Relaxed structures from a DFT study of an N dangling bond (backed by two Si) near the interface of Si3N4 on the polar faces of Al0.25Ga0.75N

They can include metastable forms and reference structures, such as a clean host or a free molecule. Learned potentials proposed many of the starting structures, and made any amorphous part.

A reaction's end (Al20Ga55H20N146Si50, net moment 1 μB), relaxed in r2SCAN:
291
Lattice="11.4786 0 0 -0.4415 11.4701 0 -0.3003 -0.2072 23.7841" pbc="T T T"
H 7.275 10.318 0.015
N 10.196 1.203 0.469
N 0.041 6.634 0.538
N 9.173 4.412 0.678
N 6.989 1.983 0.778
N 3.83 2.717 0.832
N 0.748 3.524 0.836
N 6.088 5.029 0.768
N 2.125 8.901 0.835
N 10.562 9.683 0.815
N 4.303 11.082 0.772
N 1.635 0.419 0.939
N 3.101 5.808 0.941
N 8.302 7.373 0.915
N 5.243 8.045 0.906
N 7.467 10.425 1
Ga 8.74 2.5 1.238
Al 0.403 1.68 1.35
Ga 10.139 7.861 1.327
Al 9.249 10.971 1.308
Ga 6.536 0.28 1.419
Ga 3.358 0.895 1.434
Ga 5.687 3.19 1.395
Ga 10.951 4.875 1.397
Ga 7.834 5.575 1.443
Al 4.762 6.272 1.448
Ga 1.791 7.051 1.371
Al 0.839 10.19 1.407
Ga 2.578 4.1 1.454
Ga 6.986 8.635 1.538
Ga 3.9 9.333 1.491
N 8.79 2.516 3.247
N 9.227 10.939 3.227
N 0.358 1.756 3.266
N 10.964 4.847 3.308
N 10.102 7.844 3.287
N 0.86 10.078 3.318
N 6.527 0.207 3.367
N 3.49 0.955 3.379
N 5.662 3.322 3.353
N 2.576 4.058 3.401
N 7.825 5.549 3.365
N 4.824 6.331 3.369
N 1.735 7.114 3.367
N 6.948 8.615 3.447
N 3.896 9.322 3.416
Ga 1.683 0.446 3.917
Ga 10.097 1.243 3.938
Ga 6.998 2.014 3.928
Ga 9.201 4.287 3.948
Al 3.041 5.831 3.921
Ga 10.547 9.651 3.927
Ga 3.902 2.754 3.984
Ga 0.804 3.519 3.962
Al 6.087 5.058 3.971
Ga -0.033 6.611 3.987
Ga 8.332 7.344 3.973
Al 5.216 8.08 4.011
Al 2.136 8.858 3.993
Ga 7.456 10.436 3.966
Ga 4.344 11.145 4.031
N 2.999 5.845 5.846
N 1.694 0.46 5.889
N 10.098 1.227 5.89
N 6.989 1.957 5.9
N 3.896 2.749 5.926
N 0.775 3.544 5.916
N 9.252 4.299 5.897
N 6.107 5.043 5.856
N -0.03 6.559 5.938
N 8.337 7.36 5.909
N 5.192 8.13 5.89
N 2.163 8.854 5.896
N 10.537 9.653 5.88
N 7.424 10.456 5.918
N 4.369 11.13 5.983
Al 6.548 0.213 6.529
Ga 8.764 2.498 6.513
Ga 5.67 3.259 6.531
Ga 2.571 4.052 6.519
Al 10.982 4.803 6.517
Ga 7.874 5.557 6.495
Ga 4.775 6.32 6.515
Al 1.721 7.096 6.49
Ga 10.114 7.874 6.531
Ga 6.978 8.643 6.502
Al 3.893 9.366 6.522
Ga 9.212 10.917 6.543
Ga 3.452 0.964 6.563
Ga 0.385 1.737 6.557
Ga 0.832 10.147 6.551
N 6.537 0.213 8.433
N 10.992 4.791 8.411
N 7.829 5.552 8.43
N 1.726 7.095 8.38
N 6.947 8.624 8.446
N 3.923 9.328 8.412
N 3.42 1 8.527
N 0.42 1.7 8.526
N 8.762 2.499 8.456
N 5.633 3.282 8.488
N 2.615 4.006 8.477
N 4.83 6.315 8.474
N 10.108 7.91 8.473
N 0.848 10.194 8.527
N 9.215 10.916 8.496
Ga 9.202 4.31 9.027
Al 6.109 5.031 9.048
Ga -0.038 6.599 9.028
Ga 8.317 7.358 9.014
Al 5.224 8.09 9.028
Ga 10.095 1.236 9.119
Ga 6.982 1.995 9.089
Al 3.9 2.755 9.1
Ga 0.843 3.519 9.124
Ga 3.022 5.814 9.087
Ga 2.154 8.856 9.113
Ga 7.43 10.407 9.083
Ga 4.309 11.133 9.065
Al 1.716 0.457 9.18
Ga 10.56 9.691 9.191
N 9.197 4.309 10.95
N 6.131 4.999 10.941
N 8.346 7.378 10.922
N 5.212 8.086 10.915
N 3.904 2.762 10.999
N 2.968 5.84 11.034
N -0.017 6.636 10.952
N 7.433 10.407 11.044
N 4.261 11.047 11.006
N 1.684 0.462 11.114
N 10.079 1.296 11.068
N 7.039 1.975 11.058
N 0.824 3.506 11.108
N 2.18 8.803 11.08
N 10.559 9.749 11.212
Ga 10.97 4.858 11.53
Ga 6.466 0.162 11.586
Al 8.784 2.576 11.576
Ga 5.672 3.227 11.627
Ga 7.864 5.615 11.581
Ga 4.785 6.27 11.552
Ga 10.101 7.894 11.603
Ga 6.985 8.592 11.562
Al 3.929 9.264 11.607
Ga 3.48 0.969 11.714
Al 0.359 1.737 11.691
Al 1.671 7.066 11.675
Ga 2.601 4.054 11.771
Ga 9.133 11.024 11.756
Ga 0.944 10.116 11.868
H 3.764 1.132 13.294
H 0.269 1.705 13.282
N 6.095 -0.005 13.417
N 8.911 2.942 13.381
N 6.98 8.271 13.449
N 10.803 5.158 13.468
N 8.077 5.762 13.496
N 4.999 6.103 13.451
N 1.396 7.14 13.547
N 9.999 7.789 13.495
N 2.947 4.254 13.648
N 4.057 8.686 13.557
N 5.577 3.14 13.72
N 9.02 -0.008 13.8
N 1.578 9.826 13.81
H 6.551 3.387 13.934
H -0.024 4.467 13.875
Si 9.14 4.551 13.938
Si 8.397 7.404 14.005
Si 5.487 7.611 14.042
H 4.26 9.62 13.951
Si -0.208 6.813 14.119
Si 4.553 4.648 14.205
Si 2.38 8.336 14.313
Si 5.594 1.333 14.436
H 9.325 10.977 14.355
Si 6.955 11.176 14.483
Si 8.828 1.716 14.553
N 7.252 1.376 15.14
Si 2.186 3.845 15.105
Si 0.905 10.613 15.097
N 0.551 3.423 15.179
N 1.547 0.818 15.357
N 10.68 10.676 15.51
N 9.165 4.317 15.613
N 3.398 2.723 15.703
N 8.463 7.855 15.71
N 4.661 0.45 15.769
N 10.082 1.84 15.756
N 5.684 7.649 15.755
N 6.588 10.17 15.787
N 4.704 4.837 15.938
N -0.39 6.781 15.869
N 2.797 8.039 16.007
Si -0.077 0.844 16.101
Si 3.038 1.166 16.145
Si 10.565 3.456 16.07
H 8.997 5.121 16.203
N 1.937 5.244 16.226
Si 7.033 8.583 16.293
Si 9.805 7.588 16.746
Si 4.364 7.923 16.747
N 1.283 10.036 16.743
Si 4.548 3.348 16.838
Si 5.269 10.857 16.777
H 6.426 2.061 16.919
Si 3.432 5.388 17.043
Si 0.486 5.739 17.003
Si -0.374 10.224 17.134
Si 2.5 9.167 17.447
N 4.239 9.57 17.381
N 11.03 4.229 17.5
N 5.705 2.368 17.579
H 6.803 6.05 17.699
N -0.149 0.341 17.841
N 2.597 1.349 17.789
N 10.304 8.931 17.778
N 9.389 6.451 17.947
N 4.043 6.694 17.948
N 6.852 0.12 18.029
N 3.489 4.001 18.046
N 7.082 8.767 18.007
H 2.03 0.617 18.188
N 0.603 6.741 18.44
H 8.722 2.147 18.526
Si 7.922 6.002 18.654
Si 7.373 10.361 18.731
Si 2.665 2.733 18.789
Si 10.041 3.893 18.936
Si 5.919 1.28 19.008
N 9.626 2.212 18.989
N 8.344 4.439 19.207
Si 10.563 6.518 19.225
N 2.101 8.85 19.184
Si 10.359 0.693 19.264
N 8.98 10.677 19.35
Si 10.113 9.303 19.484
Si 6.498 8.13 19.572
Si 4.267 6.281 19.672
N 4.977 -0.055 19.808
N 1.289 3.033 19.817
Si 1.6 7.27 19.79
N 10.921 4.988 19.948
N 3.8 2.311 19.984
N 5.418 4.908 20.019
N 2.56 5.862 20.13
N 7.494 6.87 20.108
N 4.888 7.928 20.118
N 6.393 2.484 20.231
N 9.899 7.781 20.167
N 6.639 9.759 20.171
Si 7.099 4.055 20.3
N 2.139 0.324 20.362
N -0.029 9.896 20.444
Si 1.715 10.068 20.429
Si 1.123 4.659 20.471
Si 3.771 0.748 20.649
Si 4.886 3.376 20.613
Si 4.779 9.743 20.653
Si 1.123 1.601 20.905
N 10.983 0.941 20.991
H -0.391 10.709 20.96
Si 8.695 7.385 21.323
N 0.703 7.374 21.414
H 0.161 8.238 21.372
N 3.135 9.882 21.525
Si 7.259 10.101 21.77
N 8.363 0.291 22.008
N 7.342 4.329 22.038
N 0.774 4.834 22.185
N 9.544 6.038 22.217
N 8.208 8.758 22.177
H 7.559 0.837 22.342
N 4.069 0.946 22.329
N 4.503 3.653 22.27
N 5.528 10.152 22.258
Si 9.804 1.262 22.367
N 1.663 2.3 22.392
N 10.104 3.043 22.374
H 5.465 6.146 22.396
Si -0.164 6.247 22.5
Si 8.954 4.412 22.688
Si 5.759 4.756 22.799
Si 4.047 10.831 22.807
Si 3.419 2.416 22.896
Si 0.367 3.354 22.896
H 1.899 8.673 23.597
H 10.208 9.453 23.575
H 7.945 7.323 23.688
H 4.972 7.895 23.669

A reaction's end (Al20Ga55H22N146Si50, net moment 1 μB), relaxed in HSE06:
293
Lattice="11.4786 0 0 -0.4415 11.4701 0 -0.3003 -0.2072 23.7841" pbc="T T T"
H 7.297 10.304 0.02
N 10.199 1.204 0.471
N 0.04 6.632 0.535
N 9.174 4.411 0.677
N 6.991 1.98 0.802
N 3.83 2.716 0.831
N 0.752 3.524 0.834
N 6.088 5.026 0.766
N 2.123 8.898 0.846
N 10.563 9.68 0.827
N 4.303 11.077 0.768
N 8.305 7.371 0.921
N 5.243 8.04 0.917
N 1.636 0.415 0.959
N 3.099 5.805 0.967
N 7.471 10.418 1.006
Ga 8.745 2.497 1.239
Ga 10.14 7.856 1.333
Al 9.252 10.97 1.315
Ga 6.538 0.272 1.419
Ga 3.363 0.894 1.434
Al 0.405 1.679 1.353
Ga 5.686 3.19 1.397
Ga 10.952 4.872 1.393
Ga 7.833 5.571 1.443
Ga 1.787 7.049 1.376
Al 0.839 10.188 1.423
Ga 2.578 4.093 1.459
Al 4.763 6.266 1.457
Ga 6.988 8.629 1.545
Ga 3.9 9.329 1.494
N 9.228 10.932 3.234
N 0.358 1.753 3.271
N 8.792 2.511 3.251
N 10.964 4.842 3.308
N 10.102 7.835 3.294
N 0.861 10.071 3.33
N 6.526 0.199 3.369
N 3.494 0.951 3.383
N 5.659 3.317 3.357
N 2.574 4.049 3.407
N 7.825 5.542 3.367
N 4.825 6.323 3.378
N 1.732 7.107 3.375
N 3.897 9.316 3.421
N 6.948 8.607 3.453
Ga 1.686 0.442 3.914
Ga 10.098 1.237 3.938
Ga 6.997 2.008 3.922
Ga 9.203 4.282 3.948
Al 3.04 5.823 3.922
Ga 10.547 9.641 3.93
Ga 3.902 2.75 3.991
Ga 0.802 3.516 3.965
Al 6.088 5.05 3.976
Ga -0.034 6.602 3.994
Ga 8.331 7.336 3.978
Al 5.215 8.073 4.014
Al 2.138 8.848 3.998
Ga 7.454 10.429 3.966
Ga 4.344 11.138 4.034
N 1.695 0.45 5.89
N 10.097 1.218 5.89
N 6.985 1.949 5.897
N 3.892 2.742 5.936
N 0.774 3.533 5.921
N 9.252 4.292 5.899
N 6.106 5.033 5.862
N 2.997 5.831 5.854
N -0.032 6.547 5.946
N 8.335 7.351 5.914
N 5.192 8.118 5.895
N 2.163 8.841 5.901
N 10.537 9.64 5.881
N 7.423 10.445 5.918
N 4.368 11.119 5.987
Al 6.55 0.203 6.527
Ga 8.76 2.489 6.506
Ga 5.668 3.249 6.532
Ga 2.564 4.04 6.528
Al 10.982 4.789 6.526
Ga 7.873 5.549 6.497
Ga 4.772 6.309 6.516
Al 1.72 7.082 6.494
Ga 10.113 7.863 6.535
Ga 6.976 8.634 6.504
Al 3.894 9.352 6.522
Ga 0.831 10.136 6.548
Ga 9.212 10.906 6.538
Ga 3.452 0.953 6.563
Ga 0.384 1.725 6.555
N 6.542 0.201 8.431
N 8.753 2.491 8.444
N 10.991 4.771 8.423
N 7.824 5.542 8.433
N 1.725 7.078 8.388
N 6.945 8.612 8.449
N 3.921 9.311 8.413
N 3.426 0.986 8.53
N 0.417 1.68 8.524
N 5.628 3.272 8.495
N 2.601 3.99 8.499
N 4.821 6.3 8.48
N 10.107 7.896 8.477
N 0.847 10.177 8.523
N 9.214 10.899 8.486
Ga 9.195 4.296 9.027
Ga -0.042 6.584 9.031
Ga 8.314 7.347 9.016
Al 5.223 8.075 9.029
Ga 10.082 1.222 9.101
Ga 6.982 1.984 9.086
Al 3.897 2.743 9.098
Ga 0.827 3.486 9.144
Al 6.106 5.022 9.052
Ga 3.017 5.799 9.092
Ga 2.152 8.843 9.112
Ga 7.436 10.394 9.083
Ga 4.318 11.114 9.05
Al 1.718 0.438 9.172
Ga 10.558 9.681 9.194
N 9.188 4.3 10.946
N 6.125 4.992 10.949
N 8.344 7.368 10.924
N 5.211 8.064 10.92
N 10.054 1.289 11.027
N 3.903 2.75 11.014
N -0.019 6.617 10.954
N 7.448 10.393 11.042
N 4.283 11.017 10.991
N 1.712 0.43 11.098
N 7.029 1.965 11.057
N 2.961 5.816 11.058
N 2.177 8.785 11.081
N 0.801 3.451 11.155
N 10.558 9.741 11.21
Ga 10.957 4.84 11.547
Ga 6.484 0.14 11.582
Al 8.782 2.566 11.573
Ga 5.679 3.223 11.625
Ga 7.867 5.609 11.584
Ga 4.786 6.257 11.562
Ga 10.098 7.885 11.607
Ga 6.988 8.585 11.563
Al 3.926 9.243 11.6
Ga 3.509 0.929 11.671
Al 0.334 1.64 11.709
Ga 2.587 4.025 11.727
Al 1.659 7.057 11.681
Ga 9.144 11.03 11.777
Ga 0.935 10.101 11.872
H 0.004 1.093 13.19
H 2.168 2.191 13.152
H 3.939 1.111 13.267
N 6.114 -0.035 13.407
N 8.909 2.943 13.375
N 6.971 8.263 13.449
N 10.779 5.169 13.453
N 8.052 5.758 13.499
N 4.975 6.106 13.476
N 9.989 7.787 13.497
H 1.571 1.947 13.551
N 1.401 7.108 13.561
N 4.045 8.679 13.553
N 5.585 3.148 13.729
N 2.988 4.303 13.718
N 9.021 -0.002 13.805
N 1.556 9.804 13.812
H 6.568 3.366 13.927
H -0.068 4.447 13.914
Si 9.137 4.557 13.935
H 4.247 9.615 13.938
Si 8.389 7.397 14.01
Si 5.479 7.628 14.05
Si -0.228 6.793 14.119
Si 4.647 4.654 14.282
Si 2.372 8.33 14.322
Si 5.588 1.309 14.395
H 9.332 10.993 14.357
Si 6.967 11.184 14.486
Si 8.834 1.731 14.57
N 0.502 3.482 15.016
N 7.239 1.379 15.119
Si 0.885 10.603 15.099
Si 2.05 3.947 15.212
N 1.535 0.806 15.349
N 10.667 10.677 15.517
N 9.179 4.313 15.598
N 4.646 0.494 15.742
N 3.337 2.803 15.655
N 8.458 7.858 15.713
N 10.057 1.848 15.793
N 5.679 7.667 15.757
N 6.584 10.184 15.791
N -0.392 6.782 15.869
Si 10.632 3.479 15.999
N 4.766 4.843 15.99
N 2.809 8.066 16.011
Si -0.101 0.853 16.087
Si 3.02 1.212 16.1
H 9.004 5.1 16.204
N 1.985 5.321 16.296
Si 7.032 8.596 16.294
Si 9.806 7.59 16.746
N 1.269 10.037 16.739
Si 4.536 3.348 16.838
Si 4.371 7.959 16.757
Si 5.266 10.889 16.768
H 6.396 2.042 16.906
Si 0.476 5.741 17.014
Si 3.477 5.417 17.085
Si -0.383 10.235 17.138
Si 2.496 9.185 17.439
N 4.231 9.607 17.373
N 11.035 4.228 17.482
N 5.673 2.346 17.564
N 2.592 1.398 17.749
H 6.802 6.071 17.704
N -0.141 0.349 17.839
N 10.295 8.936 17.775
N 6.84 0.135 18.026
N 9.392 6.456 17.95
N 4.085 6.729 17.966
N 7.073 8.782 18.008
H 1.986 0.673 18.107
N 3.504 4.006 18.05
H 8.787 2.151 18.433
N 0.59 6.758 18.443
Si 7.925 6.013 18.655
Si 7.368 10.377 18.726
Si 2.671 2.742 18.795
Si 10.052 3.905 18.91
Si 5.904 1.29 19.008
N 9.633 2.223 18.992
N 8.348 4.451 19.204
Si 10.56 6.526 19.232
N 2.107 8.86 19.176
Si 10.365 0.706 19.259
N 8.979 10.69 19.34
Si 10.108 9.313 19.476
Si 6.501 8.145 19.574
Si 4.277 6.307 19.69
N 4.982 -0.05 19.811
N 1.304 3.048 19.822
Si 1.594 7.28 19.779
N 10.923 4.993 19.945
N 3.813 2.305 19.974
N 5.416 4.925 20.036
N 2.562 5.88 20.117
N 7.493 6.88 20.108
N 4.895 7.951 20.134
N 6.39 2.503 20.215
N 9.893 7.795 20.172
N 6.643 9.775 20.169
N 2.139 0.337 20.341
Si 7.102 4.069 20.295
N -0.026 9.905 20.427
Si 1.716 10.08 20.411
Si 1.119 4.674 20.466
Si 4.889 3.382 20.61
Si 3.769 0.743 20.651
Si 4.784 9.759 20.652
Si 1.127 1.613 20.898
H -0.385 10.717 20.942
N 10.989 0.952 20.989
Si 8.69 7.393 21.322
H 0.146 8.233 21.349
N 0.694 7.375 21.401
N 3.137 9.907 21.511
Si 7.261 10.108 21.768
N 8.374 0.29 22.018
N 7.344 4.33 22.036
N 0.775 4.838 22.184
N 9.54 6.043 22.217
N 8.196 8.758 22.181
H 7.569 0.84 22.334
N 4.062 0.949 22.33
N 4.504 3.65 22.267
N 5.53 10.165 22.253
Si 9.813 1.265 22.367
N 1.665 2.304 22.391
N 10.108 3.044 22.383
H 5.461 6.145 22.402
Si -0.17 6.247 22.491
Si 8.956 4.415 22.687
Si 5.76 4.753 22.794
Si 4.048 10.837 22.802
Si 3.417 2.419 22.893
Si 0.368 3.357 22.894
H 1.889 8.678 23.61
H 10.215 9.455 23.589
H 7.952 7.324 23.696
H 4.973 7.882 23.682

A reaction's end (Al20Ga55H22N146Si50, net moment 1 μB), relaxed in HSE06:
293
Lattice="11.4786 0 0 -0.4415 11.4701 0 -0.3003 -0.2072 23.7841" pbc="T T T"
H 7.266 10.325 0.017
N 10.192 1.204 0.471
N 0.033 6.634 0.533
N 9.169 4.411 0.676
N 6.985 1.983 0.8
N 3.826 2.717 0.831
N 0.745 3.525 0.835
N 6.085 5.03 0.764
N 2.116 8.902 0.841
N 10.555 9.684 0.822
N 4.3 11.078 0.769
N 8.298 7.375 0.915
N 5.236 8.044 0.91
N 1.629 0.418 0.957
N 3.094 5.808 0.961
N 7.461 10.423 1.002
Ga 8.737 2.501 1.238
Ga 10.133 7.86 1.327
Al 9.242 10.972 1.309
Ga 6.53 0.278 1.421
Ga 3.357 0.895 1.43
Al 0.398 1.681 1.353
Ga 5.681 3.195 1.393
Ga 10.946 4.875 1.39
Ga 7.829 5.576 1.438
Al 4.758 6.27 1.45
Ga 1.781 7.053 1.369
Al 0.83 10.191 1.417
Ga 2.573 4.096 1.453
Ga 6.98 8.633 1.538
Ga 3.894 9.331 1.49
N 8.783 2.519 3.247
N 9.217 10.939 3.227
N 0.348 1.759 3.269
N 10.955 4.849 3.303
N 10.093 7.842 3.288
N 0.851 10.076 3.325
N 6.518 0.207 3.369
N 3.485 0.957 3.379
N 5.653 3.324 3.353
N 2.567 4.056 3.4
N 7.818 5.549 3.362
N 4.818 6.331 3.37
N 1.723 7.113 3.365
N 6.94 8.615 3.446
N 3.889 9.323 3.416
Ga 1.677 0.448 3.906
Ga 10.086 1.243 3.932
Ga 6.989 2.016 3.92
Ga 9.194 4.289 3.945
Al 3.033 5.831 3.912
Ga 10.534 9.648 3.921
Ga 3.895 2.757 3.982
Ga 0.794 3.525 3.956
Al 6.08 5.058 3.969
Ga -0.043 6.61 3.987
Ga 8.321 7.343 3.972
Al 5.208 8.08 4.008
Al 2.13 8.853 3.988
Ga 7.444 10.436 3.963
Ga 4.335 11.144 4.029
N 2.989 5.844 5.841
N 1.681 0.461 5.884
N 10.081 1.227 5.884
N 6.977 1.961 5.893
N 3.885 2.752 5.926
N 0.764 3.549 5.91
N 9.241 4.301 5.896
N 6.097 5.045 5.855
N -0.043 6.56 5.937
N 8.324 7.361 5.909
N 5.183 8.129 5.887
N 2.154 8.849 5.888
N 10.519 9.65 5.871
N 7.411 10.455 5.914
N 4.358 11.13 5.982
Al 6.54 0.216 6.521
Ga 0.367 1.743 6.535
Ga 8.749 2.501 6.507
Ga 5.66 3.261 6.525
Ga 2.558 4.054 6.512
Al 10.971 4.803 6.517
Ga 7.863 5.559 6.493
Ga 4.763 6.321 6.509
Al 1.712 7.092 6.484
Ga 10.101 7.873 6.528
Ga 6.965 8.645 6.5
Al 3.884 9.362 6.512
Ga 0.816 10.139 6.525
Ga 9.199 10.917 6.536
Ga 3.441 0.966 6.551
N 6.529 0.22 8.425
N 8.741 2.504 8.449
N 10.98 4.79 8.414
N 7.816 5.554 8.428
N 1.715 7.093 8.375
N 6.934 8.628 8.445
N 3.909 9.325 8.402
N 3.407 1 8.524
N 0.391 1.708 8.501
N 5.622 3.287 8.483
N 2.599 4.009 8.475
N 4.814 6.316 8.469
N 10.092 7.908 8.47
N 0.825 10.175 8.492
N 9.198 10.914 8.488
Ga 9.187 4.311 9.025
Al 6.096 5.037 9.048
Ga -0.05 6.602 9.021
Ga 8.3 7.359 9.013
Al 5.212 8.089 9.024
Ga 4.311 11.125 9.032
Al 1.673 0.443 9.103
Ga 10.068 1.236 9.1
Ga 6.967 2.002 9.094
Al 3.892 2.768 9.085
Ga 0.831 3.515 9.121
Ga 3.011 5.815 9.088
Ga 2.14 8.856 9.099
Ga 7.414 10.41 9.084
Ga 10.542 9.689 9.184
N 9.185 4.315 10.949
N 6.114 5.01 10.938
N -0.027 6.64 10.945
N 8.329 7.382 10.921
N 5.199 8.093 10.912
N 1.613 0.424 11.009
N 10.046 1.295 11.044
N 3.901 2.761 10.997
N 2.955 5.837 11.036
N 7.41 10.417 11.046
N 4.256 11.047 10.983
N 7.024 1.985 11.062
N 0.812 3.491 11.12
N 2.165 8.808 11.069
N 10.535 9.749 11.205
Ga 3.404 0.942 11.48
Ga 10.96 4.863 11.522
Ga 6.451 0.177 11.612
Al 0.33 1.703 11.625
Al 8.773 2.581 11.577
Ga 7.849 5.622 11.581
Ga 4.772 6.28 11.559
Ga 10.084 7.894 11.602
Ga 6.972 8.599 11.565
Al 3.913 9.266 11.6
Ga 5.672 3.245 11.656
Al 1.66 7.071 11.673
Ga 2.595 4.055 11.79
Ga 9.111 11.028 11.757
Ga 0.916 10.105 11.858
H 3.367 1.054 13.195
H 0.264 1.475 13.204
N 6.072 0.01 13.439
N 8.949 2.945 13.381
N 10.801 5.197 13.45
N 8.076 5.767 13.495
N 4.982 6.142 13.456
N 1.389 7.162 13.545
N 9.985 7.808 13.494
N 6.977 8.282 13.451
N 4.051 8.713 13.552
H 4.048 1.421 13.741
N 5.637 3.252 13.707
N 2.973 4.255 13.663
N 9.004 0.008 13.811
N 1.566 9.839 13.808
H 6.602 3.515 13.921
H -0.014 4.532 13.874
Si 9.156 4.566 13.926
H 4.253 9.65 13.935
Si 8.389 7.41 14.009
Si 5.48 7.639 14.044
Si -0.218 6.84 14.114
Si 4.576 4.672 14.211
H 0.464 2.642 14.309
Si 2.381 8.354 14.312
H 9.301 10.986 14.359
Si 5.569 1.359 14.482
Si 6.934 11.202 14.501
Si 8.83 1.73 14.57
N 0.568 3.386 15.006
Si 2.193 3.894 15.131
Si 0.905 10.609 15.115
N 7.249 1.4 15.151
N 1.544 0.807 15.396
N 10.681 10.656 15.532
N 9.213 4.318 15.592
N 3.383 2.731 15.733
N 8.461 7.855 15.715
N 10.105 1.839 15.761
N 5.687 7.663 15.754
N 6.588 10.186 15.806
N 4.667 0.443 15.859
N -0.387 6.788 15.866
Si 10.626 3.458 16.02
N 4.697 4.842 15.95
N 2.812 8.055 16.003
Si -0.091 0.811 16.138
Si 3.041 1.168 16.189
H 9.049 5.105 16.203
N 1.946 5.249 16.253
Si 7.034 8.595 16.295
Si 9.804 7.583 16.748
Si 4.372 7.926 16.753
N 1.288 10.021 16.753
Si 5.269 10.851 16.818
H 6.417 2.057 16.931
Si 4.546 3.353 16.853
Si 0.491 5.749 17.005
Si 3.436 5.395 17.058
Si -0.363 10.2 17.151
N 4.249 9.552 17.415
N 11.068 4.213 17.466
Si 2.512 9.159 17.454
N 5.705 2.375 17.595
H 6.808 6.054 17.699
N 2.57 1.368 17.816
N 10.3 8.915 17.789
N -0.147 0.314 17.862
N 9.4 6.431 17.941
N 4.046 6.702 17.956
N 7.085 8.769 18.012
N 6.854 0.122 18.052
N 3.501 4.013 18.069
H 1.997 0.643 18.216
N 0.603 6.746 18.439
H 8.751 2.142 18.512
Si 7.93 5.996 18.651
Si 7.374 10.36 18.741
Si 2.672 2.745 18.809
Si 10.061 3.892 18.905
Si 5.915 1.286 19.017
N 9.65 2.21 18.979
N 8.354 4.432 19.201
Si 10.567 6.515 19.225
N 2.103 8.846 19.19
Si 10.364 0.686 19.278
N 8.981 10.672 19.361
Si 10.111 9.298 19.489
Si 6.498 8.124 19.571
Si 4.268 6.281 19.674
N 4.981 -0.055 19.815
N 1.296 3.038 19.833
Si 1.599 7.267 19.789
N 10.929 4.982 19.933
N 3.806 2.306 19.996
N 5.421 4.911 20.035
N 2.559 5.864 20.132
N 7.497 6.861 20.103
N 4.893 7.926 20.125
N 6.396 2.49 20.236
N 9.896 7.775 20.169
N 6.639 9.751 20.176
Si 7.102 4.062 20.296
N 2.137 0.321 20.369
N -0.026 9.891 20.444
Si 1.718 10.065 20.428
Si 1.122 4.664 20.472
Si 4.894 3.372 20.62
Si 3.77 0.74 20.656
Si 4.784 9.744 20.653
Si 1.127 1.604 20.91
N 10.988 0.939 21
H -0.386 10.703 20.958
Si 8.691 7.375 21.319
N 0.692 7.364 21.402
H 0.147 8.224 21.351
N 3.142 9.891 21.52
Si 7.262 10.09 21.771
N 8.373 0.276 22.018
N 7.344 4.33 22.036
N 0.768 4.831 22.185
N 9.541 6.031 22.213
N 8.201 8.741 22.179
H 7.565 0.826 22.324
N 4.065 0.943 22.335
N 4.506 3.648 22.275
N 5.531 10.151 22.257
Si 9.808 1.256 22.374
N 1.663 2.3 22.399
N 10.103 3.036 22.382
H 5.461 6.145 22.396
Si -0.173 6.24 22.492
Si 8.953 4.408 22.687
Si 5.76 4.755 22.793
Si 4.05 10.831 22.803
Si 3.418 2.415 22.894
Si 0.362 3.351 22.896
H 1.885 8.683 23.605
H 10.205 9.456 23.584
H 7.945 7.332 23.689
H 4.965 7.887 23.675
